Relaxed structures from a DFT study of Bi on Si's site next to interstitial Si in Si (Fd-3m)

They can include metastable forms, forms that only their symmetry keeps from distorting, and reference structures, such as a clean host or a free molecule. Many lattices were held, and may come from another functional. Learned potentials proposed many of the starting structures, and made any amorphous part.

A supercell with the defect (1 Bi and 216 Si atoms, net moment 1 μB), relaxed in r2SCAN:
217
Lattice="16.3327 0 0 0 0 16.3327 0 -16.3327 0" pbc="T T T"
Si 6.142 -15.652 0.683
Si 0.686 -15.647 0.72
Si 11.529 -15.649 0.731
Si 3.41 -12.923 0.685
Si 8.831 -12.929 0.662
Si 14.286 -12.876 0.746
Si 0.681 -10.19 0.683
Si 6.122 -10.211 0.672
Si 11.557 -10.209 0.678
Si 3.404 -7.502 0.661
Si 8.841 -7.491 0.682
Si 14.284 -7.495 0.7
Si 0.683 -4.804 0.731
Si 6.124 -4.776 0.678
Si 11.559 -4.774 0.707
Si 3.457 -2.047 0.746
Si 8.838 -2.049 0.7
Si 14.288 -2.045 0.715
Si 4.78 -14.284 2.034
Si 2.049 -11.552 2.034
Si 7.488 -11.565 2.032
Si 4.768 -8.845 2.032
Si 10.204 -8.848 2.04
Si 15.655 -8.834 2.046
Si 7.485 -6.129 2.04
Si 7.499 -0.677 2.046
Si 10.172 -14.279 2.051
Si 15.653 -14.272 2.061
Si 12.914 -11.535 2.068
Si 2.053 -6.161 2.051
Si 12.931 -6.127 2.06
Si 4.797 -3.419 2.068
Si 10.206 -3.402 2.06
Si 15.656 -3.411 2.061
Si 2.06 -0.68 2.061
Si 12.922 -0.677 2.061
Si 8.852 -15.651 3.412
Si 3.426 -15.642 3.397
Si 14.29 -15.643 3.406
Si 0.691 -12.906 3.397
Si 6.138 -12.926 3.398
Si 11.544 -12.918 3.395
Si 3.407 -10.195 3.398
Si 8.844 -10.208 3.403
Si 14.285 -10.18 3.388
Si 0.682 -7.481 3.412
Si 6.124 -7.488 3.403
Si 11.564 -7.492 3.404
Si 3.414 -4.789 3.395
Si 8.841 -4.769 3.404
Si 14.289 -4.761 3.422
Si 0.69 -2.043 3.406
Si 6.153 -2.048 3.388
Si 11.571 -2.043 3.422
Si 2.066 -14.267 4.74
Si 12.91 -14.276 4.737
Si 4.779 -11.554 4.747
Si 15.657 -11.521 4.725
Si 2.057 -3.423 4.736
Si 4.811 -0.676 4.724
Si 7.507 -14.285 4.755
Si 10.2 -11.564 4.773
Si 12.925 -8.858 4.752
Si 2.048 -8.826 4.755
Si 7.488 -8.845 4.763
Si 4.768 -6.132 4.773
Si 10.204 -6.129 4.757
Si 15.659 -6.118 4.773
Si 7.474 -3.408 4.752
Si 12.939 -3.394 4.785
Si 10.215 -0.674 4.773
Si 15.664 -0.668 4.754
Si 14.261 -12.865 6.035
Si 3.467 -2.071 6.035
Si 6.164 -15.654 6.096
Si 0.706 -15.627 6.087
Si 11.587 -15.643 6.129
Si 3.423 -12.91 6.104
Si 8.851 -12.932 6.138
Si 0.679 -10.169 6.096
Si 6.129 -10.204 6.127
Si 11.563 -10.204 6.13
Si 3.401 -7.482 6.138
Si 8.847 -7.485 6.127
Si 14.296 -7.522 6.087
Si 6.129 -4.77 6.13
Si 11.563 -4.77 6.111
Si 0.69 -4.746 6.129
Si 8.811 -2.037 6.087
Si 14.313 -2.02 6.13
Si 15.656 -14.173 7.348
Si 2.159 -0.677 7.348
Si 4.832 -14.266 7.422
Si 2.068 -11.501 7.422
Si 12.93 -6.184 7.413
Si 10.149 -3.403 7.413
Si 10.221 -14.294 7.493
Si 7.489 -11.565 7.491
Si 12.931 -11.563 7.479
Si 4.768 -8.844 7.491
Si 10.204 -8.844 7.491
Si 15.653 -8.84 7.488
Si 2.039 -6.112 7.493
Si 7.489 -6.128 7.49
Si 4.769 -3.402 7.479
Si 15.701 -3.336 7.509
Si 7.493 -0.68 7.488
Si 12.997 -0.632 7.509
Si 3.493 -15.65 8.717
Si 0.683 -12.84 8.717
Si 14.275 -4.833 8.749
Si 11.499 -2.057 8.749
Si 14.435 -15.516 8.823
Si 6.131 -12.931 8.847
Si 3.402 -10.202 8.847
Si 14.294 -10.212 8.847
Si 11.572 -7.486 8.847
Si 8.847 -4.761 8.847
Si 6.121 -2.038 8.847
Si 0.817 -1.897 8.823
Si 8.866 -15.663 8.856
Si 11.592 -12.942 8.853
Si 8.849 -10.213 8.851
Si 0.67 -7.467 8.856
Si 6.12 -7.484 8.851
Si 3.391 -4.74 8.853
Si 0.239 -16.093 9.892
Si 1.953 -14.38 9.922
Si 12.62 -3.712 9.98
Bi 14.423 -1.91 10.138
Si 7.493 -14.297 10.207
Si 12.982 -14.289 10.215
Si 4.678 -11.654 10.206
Si 10.218 -11.577 10.207
Si 15.67 -11.577 10.193
Si 7.439 -8.894 10.209
Si 2.036 -8.839 10.207
Si 12.93 -8.85 10.207
Si 10.161 -6.172 10.216
Si 4.756 -6.114 10.207
Si 15.626 -6.101 10.209
Si 2.044 -3.351 10.215
Si 7.483 -3.403 10.207
Si 4.756 -0.663 10.193
Si 10.231 -0.706 10.209
Si 3.255 -13.078 11.518
Si 6.121 -15.655 11.564
Si 11.613 -15.672 11.563
Si 8.854 -12.938 11.57
Si 14.313 -12.929 11.588
Si 6.064 -10.269 11.558
Si 0.678 -10.212 11.564
Si 11.57 -10.212 11.573
Si 3.395 -7.478 11.57
Si 8.8 -7.533 11.568
Si 14.29 -7.488 11.569
Si 6.121 -4.762 11.573
Si 11.486 -4.846 11.635
Si 0.661 -4.72 11.562
Si 3.404 -2.019 11.588
Si 8.845 -2.043 11.569
Si 0.129 -16.204 12.167
Si 14.838 -1.495 12.6
Si 4.718 -14.32 12.908
Si 10.229 -14.303 12.919
Si 2.013 -11.614 12.908
Si 7.472 -11.583 12.92
Si 12.939 -11.566 12.937
Si 4.75 -8.861 12.92
Si 10.199 -8.856 12.929
Si 15.652 -8.848 12.929
Si 2.03 -6.103 12.92
Si 7.477 -6.134 12.929
Si 4.766 -3.394 12.936
Si 7.485 -0.681 12.929
Si 12.936 -6.145 12.952
Si 10.187 -3.397 12.952
Si 15.56 -14.262 13.081
Si 2.071 -0.772 13.08
Si 15.781 -3.497 13.179
Si 12.836 -0.552 13.18
Si 3.409 -15.659 14.337
Si 8.852 -15.654 14.284
Si 0.674 -12.924 14.337
Si 6.093 -12.943 14.263
Si 11.565 -12.924 14.298
Si 3.39 -10.24 14.263
Si 8.829 -10.213 14.284
Si 14.29 -10.202 14.299
Si 0.679 -7.481 14.284
Si 6.119 -7.504 14.283
Si 11.558 -7.497 14.302
Si 3.409 -4.768 14.298
Si 8.835 -4.774 14.302
Si 6.131 -2.043 14.299
Si 14.268 -4.806 14.366
Si 11.526 -2.064 14.366
Si 14.204 -15.533 14.513
Si 0.799 -2.129 14.512
Si 7.474 -14.29 15.627
Si 4.761 -11.572 15.64
Si 10.194 -11.564 15.641
Si 2.042 -8.859 15.627
Si 7.483 -8.85 15.648
Si 4.769 -6.139 15.641
Si 2.041 -14.292 15.681
Si 15.643 -11.552 15.677
Si 12.925 -8.849 15.662
Si 15.655 -6.155 15.687
Si 10.205 -6.127 15.661
Si 7.483 -3.407 15.662
Si 12.923 -3.41 15.697
Si 4.781 -0.689 15.677
Si 10.177 -0.677 15.687
Si 15.655 -0.678 15.707
Si 12.858 -14.197 15.801
Si 2.136 -3.475 15.801

A supercell with the defect (1 Bi and 64 Si atoms, net moment 1 μB), relaxed in r2SCAN:
65
Lattice="10.8884 0 0 0 0 10.8885 0 -10.8885 0" pbc="T T T"
Si 3.245 -7.644 0.635
Si 6.158 -10.221 0.663
Si 8.868 -7.471 0.7
Si 6.01 -4.879 0.744
Si 0.669 -4.731 0.663
Si 3.419 -2.021 0.7
Si 0.166 -10.723 1.267
Si 9.436 -1.452 1.718
Si 4.736 -8.878 1.996
Si 2.01 -6.153 1.996
Si 7.491 -6.135 2.059
Si 4.754 -3.399 2.059
Si 10.132 -8.8 2.177
Si 10.329 -3.483 2.247
Si 2.09 -0.756 2.177
Si 7.405 -0.56 2.248
Si 3.427 -10.209 3.435
Si 0.678 -7.461 3.435
Si 6.086 -7.5 3.371
Si 3.387 -4.802 3.372
Si 8.818 -4.773 3.454
Si 6.115 -2.071 3.454
Si 8.771 -10.101 3.572
Si 0.787 -2.116 3.571
Si 4.762 -6.126 4.73
Si 2.063 -8.825 4.765
Si 7.404 -8.777 4.826
Si 10.206 -6.101 4.777
Si 2.11 -3.483 4.826
Si 7.499 -3.389 4.817
Si 4.787 -0.682 4.776
Si 10.223 -0.665 4.788
Si 0.703 -10.186 6.124
Si 6.133 -10.216 6.149
Si 3.42 -7.469 6.128
Si 8.807 -7.446 6.076
Si 0.673 -4.755 6.149
Si 6.111 -4.778 6.117
Si 3.443 -2.082 6.075
Si 8.87 -2.018 6.161
Si 10.208 -8.743 7.388
Si 7.482 -6.149 7.447
Si 4.739 -3.407 7.446
Si 2.147 -0.681 7.387
Si 4.81 -8.828 7.463
Si 2.061 -6.079 7.463
Si 10.259 -3.343 7.527
Si 7.545 -0.629 7.526
Si 3.481 -10.212 8.763
Si 8.972 -10.081 8.847
Si 0.676 -7.407 8.764
Si 8.827 -4.816 8.78
Si 6.07 -2.06 8.778
Si 0.809 -1.916 8.846
Si 6.139 -7.49 8.86
Si 3.399 -4.749 8.86
Si 0.244 -10.647 9.892
Si 1.944 -8.944 9.975
Si 7.183 -3.703 10.029
Bi 8.998 -1.889 10.149
Si 7.529 -8.83 10.221
Si 4.66 -6.229 10.216
Si 10.203 -6.106 10.193
Si 2.06 -3.359 10.221
Si 4.782 -0.685 10.193

A supercell with the defect (1 Bi and 64 Si atoms, net moment 1 μB), relaxed in HSE06:
65
Lattice="10.8884 0 0 0 0 10.8885 0 -10.8885 0" pbc="T T T"
Si 3.242 -7.647 0.634
Si 6.159 -10.222 0.662
Si 8.868 -7.47 0.701
Si 6.005 -4.883 0.746
Si 0.667 -4.729 0.662
Si 3.419 -2.021 0.701
Si 0.161 -10.728 1.271
Si 9.431 -1.457 1.707
Si 4.736 -8.88 1.995
Si 2.009 -6.152 1.995
Si 7.491 -6.135 2.061
Si 4.753 -3.398 2.061
Si 10.132 -8.801 2.176
Si 10.331 -3.483 2.248
Si 2.089 -0.756 2.176
Si 7.405 -0.558 2.249
Si 3.427 -10.209 3.437
Si 0.679 -7.461 3.436
Si 6.085 -7.502 3.372
Si 3.386 -4.803 3.372
Si 8.818 -4.772 3.455
Si 6.116 -2.071 3.455
Si 8.77 -10.1 3.57
Si 0.789 -2.117 3.569
Si 4.762 -6.125 4.731
Si 2.063 -8.825 4.768
Si 7.405 -8.778 4.827
Si 10.207 -6.099 4.778
Si 2.11 -3.482 4.827
Si 7.502 -3.387 4.819
Si 4.789 -0.681 4.777
Si 10.223 -0.665 4.78
Si 0.701 -10.188 6.125
Si 3.42 -7.468 6.129
Si 8.809 -7.446 6.075
Si 6.112 -4.777 6.117
Si 3.443 -2.08 6.074
Si 6.136 -10.217 6.152
Si 0.671 -4.752 6.152
Si 8.874 -2.015 6.163
Si 10.21 -8.742 7.388
Si 7.484 -6.148 7.445
Si 4.74 -3.406 7.444
Si 2.148 -0.679 7.387
Si 4.813 -8.827 7.462
Si 2.062 -6.076 7.463
Si 10.258 -3.338 7.533
Si 7.549 -0.63 7.532
Si 3.483 -10.212 8.761
Si 8.974 -10.077 8.846
Si 0.676 -7.406 8.762
Si 8.827 -4.815 8.78
Si 6.072 -2.061 8.779
Si 0.813 -1.914 8.846
Si 6.141 -7.488 8.86
Si 3.401 -4.748 8.86
Si 0.236 -10.653 9.892
Si 1.942 -8.947 9.97
Si 7.18 -3.707 10.029
Bi 8.99 -1.896 10.142
Si 7.53 -8.829 10.221
Si 4.659 -6.23 10.215
Si 10.202 -6.105 10.192
Si 2.061 -3.358 10.221
Si 4.783 -0.686 10.192

A supercell with the defect (1 Bi and 64 Si atoms, net moment 1 μB), relaxed in PBEsol:
65
Lattice="10.8884 0 0 0 0 10.8885 0 -10.8885 0" pbc="T T T"
Si 6.148 -10.217 0.646
Si 3.244 -7.646 0.641
Si 0.674 -4.742 0.646
Si 8.871 -7.463 0.692
Si 3.427 -2.018 0.692
Si 6.002 -4.887 0.757
Si 0.19 -10.699 1.253
Si 9.468 -1.422 1.795
Si 4.737 -8.881 1.994
Si 2.009 -6.153 1.994
Si 7.495 -6.138 2.062
Si 4.75 -3.395 2.062
Si 10.137 -8.786 2.17
Si 10.33 -3.501 2.225
Si 2.104 -0.752 2.17
Si 7.389 -0.56 2.226
Si 3.431 -10.207 3.442
Si 0.68 -7.457 3.441
Si 6.083 -7.504 3.368
Si 3.382 -4.804 3.369
Si 8.816 -4.773 3.456
Si 0.792 -2.124 3.549
Si 6.114 -2.072 3.456
Si 8.763 -10.096 3.55
Si 4.76 -6.128 4.724
Si 10.218 -0.67 4.75
Si 2.06 -8.827 4.77
Si 7.398 -8.779 4.826
Si 10.206 -6.101 4.782
Si 2.108 -3.489 4.826
Si 7.502 -3.386 4.819
Si 4.787 -0.682 4.781
Si 0.691 -10.199 6.114
Si 3.42 -7.469 6.127
Si 8.804 -7.451 6.08
Si 6.109 -4.781 6.111
Si 3.438 -2.085 6.078
Si 6.135 -10.225 6.156
Si 0.665 -4.754 6.157
Si 8.877 -2.012 6.153
Si 10.206 -8.758 7.39
Si 7.48 -6.144 7.448
Si 4.743 -3.41 7.446
Si 2.133 -0.683 7.39
Si 4.809 -8.826 7.464
Si 2.064 -6.08 7.465
Si 10.252 -3.337 7.531
Si 7.551 -0.637 7.53
Si 3.47 -10.211 8.764
Si 0.676 -7.418 8.764
Si 8.825 -4.803 8.781
Si 6.082 -2.063 8.778
Si 8.961 -10.094 8.853
Si 6.139 -7.485 8.862
Si 3.403 -4.749 8.862
Si 0.796 -1.926 8.854
Si 0.246 -10.644 9.861
Si 1.942 -8.946 9.999
Si 7.185 -3.699 10.047
Si 7.528 -8.825 10.22
Si 4.656 -6.232 10.219
Si 10.203 -6.107 10.177
Si 2.064 -3.359 10.22
Bi 9.016 -1.869 10.191
Si 4.781 -0.685 10.176

A supercell with the defect (1 Bi and 64 Si atoms, net moment 1 μB), relaxed in RPBE:
65
Lattice="10.8884 0 0 0 0 10.8885 0 -10.8885 0" pbc="T T T"
Si 6.149 -10.217 0.648
Si 3.245 -7.645 0.641
Si 0.673 -4.74 0.648
Si 8.869 -7.466 0.69
Si 3.423 -2.02 0.69
Si 6 -4.888 0.756
Si 0.188 -10.701 1.252
Si 9.468 -1.422 1.807
Si 4.738 -8.879 1.995
Si 2.01 -6.152 1.995
Si 7.493 -6.14 2.059
Si 4.748 -3.396 2.06
Si 10.136 -8.787 2.169
Si 10.331 -3.5 2.228
Si 2.103 -0.753 2.169
Si 7.39 -0.559 2.229
Si 3.431 -10.207 3.438
Si 0.681 -7.457 3.439
Si 6.085 -7.503 3.371
Si 3.384 -4.803 3.371
Si 8.817 -4.775 3.452
Si 6.113 -2.072 3.452
Si 8.764 -10.095 3.553
Si 0.793 -2.123 3.553
Si 4.76 -6.128 4.727
Si 2.061 -8.828 4.768
Si 7.401 -8.776 4.829
Si 10.209 -6.098 4.78
Si 2.112 -3.486 4.829
Si 7.499 -3.389 4.814
Si 4.79 -0.679 4.778
Si 10.218 -0.67 4.755
Si 0.693 -10.197 6.114
Si 3.419 -7.47 6.127
Si 8.809 -7.446 6.079
Si 6.109 -4.78 6.112
Si 3.444 -2.08 6.077
Si 8.873 -2.017 6.149
Si 6.136 -10.222 6.156
Si 0.667 -4.752 6.157
Si 10.208 -8.754 7.388
Si 7.48 -6.145 7.447
Si 4.744 -3.409 7.446
Si 2.136 -0.681 7.388
Si 4.808 -8.827 7.465
Si 2.062 -6.082 7.465
Si 10.249 -3.338 7.53
Si 7.55 -0.639 7.528
Si 3.471 -10.21 8.766
Si 8.964 -10.092 8.847
Si 0.677 -7.417 8.767
Si 8.823 -4.806 8.783
Si 6.08 -2.063 8.781
Si 0.798 -1.924 8.847
Si 6.138 -7.485 8.86
Si 3.403 -4.75 8.861
Si 0.243 -10.646 9.863
Si 1.942 -8.947 9.999
Si 7.179 -3.706 10.045
Si 7.528 -8.828 10.216
Si 4.656 -6.232 10.219
Si 10.202 -6.107 10.181
Si 2.061 -3.36 10.216
Bi 9.01 -1.876 10.203
Si 4.781 -0.685 10.18
